Relaxed point defects in YZr4N6 (Cmcm)

Each is one defect in a periodic cell, named by the atoms that it adds and removes. Nearby atoms may have rearranged, and its site needn't be the most stable one. Unless it was free, the lattice is the bulk crystal's, which may come from another functional.

In in place of one Y atom (InN60Y9Zr40), relaxed in r2SCAN:
110
Lattice="-8.007 -5.357 0 0 -10.714 0 0 -21.428 16.3619" pbc="T T T"
N -6.405 -10.712 0.003
N -3.201 -10.713 0.002
N -4.806 -5.356 0.002
N -1.602 -5.355 0.003
Zr -6.408 -14.662 0.777
Zr -4.804 -9.319 0.794
Zr -1.599 -9.305 0.777
Zr -3.203 -3.962 0.794
Zr 0 -3.954 0.796
N -4.805 -13.166 1.348
N -1.596 -13.161 1.349
N -6.411 -7.804 1.349
N -3.202 -7.809 1.348
N 0 -7.777 1.272
Zr -6.418 -11.868 2.256
Zr -3.217 -11.867 2.261
Zr 0 -11.835 2.279
Zr -4.79 -6.51 2.261
Zr -1.589 -6.511 2.256
N -6.415 -15.696 2.605
N -3.199 -15.711 2.614
N -4.808 -10.354 2.614
N -1.592 -10.339 2.605
N 0 -4.988 2.615
Y -6.401 -19.836 4.09
N -4.782 -18.155 4.09
Y -4.848 -14.483 4.09
Y -1.606 -14.479 4.09
N -6.474 -12.845 4.09
N -3.225 -12.798 4.09
N 0 -12.795 4.09
Y -3.159 -9.126 4.09
In 0 -9.138 4.09
N -1.533 -7.488 4.09
N -4.808 -21.068 5.567
N -6.415 -15.696 5.576
N -3.199 -15.711 5.567
N 0 -15.702 5.566
N -1.592 -10.339 5.576
Zr -6.418 -22.582 5.925
Zr -4.79 -17.224 5.92
Zr -1.589 -17.225 5.925
Zr -3.217 -11.867 5.92
Zr 0 -11.835 5.902
N -6.411 -18.518 6.832
N -3.202 -18.523 6.833
N -4.805 -13.166 6.833
N -1.596 -13.161 6.832
N 0 -18.491 6.909
Zr -4.804 -20.033 7.387
Zr -1.599 -20.019 7.404
Zr -6.408 -14.662 7.404
Zr -3.203 -14.676 7.387
Zr 0 -14.668 7.385
N -6.405 -21.426 8.178
N -3.201 -21.427 8.178
N 0 -21.425 8.189
N -4.806 -16.07 8.178
N -1.602 -16.069 8.178
Zr -4.803 -22.824 8.976
Zr -1.602 -22.825 8.968
Zr -6.405 -17.468 8.968
Zr -3.204 -17.467 8.976
Zr 0 -17.467 8.973
N -6.402 -24.333 9.53
N -3.204 -24.333 9.52
N -4.803 -18.976 9.52
N -1.605 -18.976 9.53
N 0 -13.618 9.52
Zr -4.803 -25.638 10.444
Zr -6.408 -20.282 10.443
Zr -3.204 -20.281 10.444
Zr 0 -20.286 10.446
Zr -1.599 -14.925 10.443
N -6.405 -27.156 10.792
N -4.805 -21.797 10.792
N -1.602 -21.799 10.792
N -3.202 -16.44 10.792
N 0 -16.43 10.802
N -6.404 -30.063 12.271
Y -4.806 -28.377 12.271
N -4.802 -24.707 12.271
N -1.603 -24.706 12.271
Y -6.406 -23.019 12.271
Y -3.201 -23.02 12.271
Y 0 -23.023 12.271
N -3.205 -19.35 12.271
N 0 -19.349 12.271
Y -1.601 -17.662 12.271
N 0 -27.144 13.741
N -6.405 -27.156 13.751
N -3.202 -27.154 13.751
N -4.805 -21.797 13.751
N -1.602 -21.799 13.751
Zr -6.408 -30.996 14.1
Zr -3.204 -30.995 14.098
Zr -4.803 -25.638 14.098
Zr -1.599 -25.639 14.1
Zr 0 -20.286 14.097
N -4.803 -29.69 15.023
N -1.605 -29.69 15.013
N -6.402 -24.333 15.013
N -3.204 -24.333 15.023
N 0 -24.332 15.023
Zr -4.803 -33.538 15.567
Zr -6.405 -28.182 15.574
Zr -3.204 -28.181 15.567
Zr 0 -28.181 15.57
Zr -1.602 -22.825 15.574
N 0 -21.425 16.354
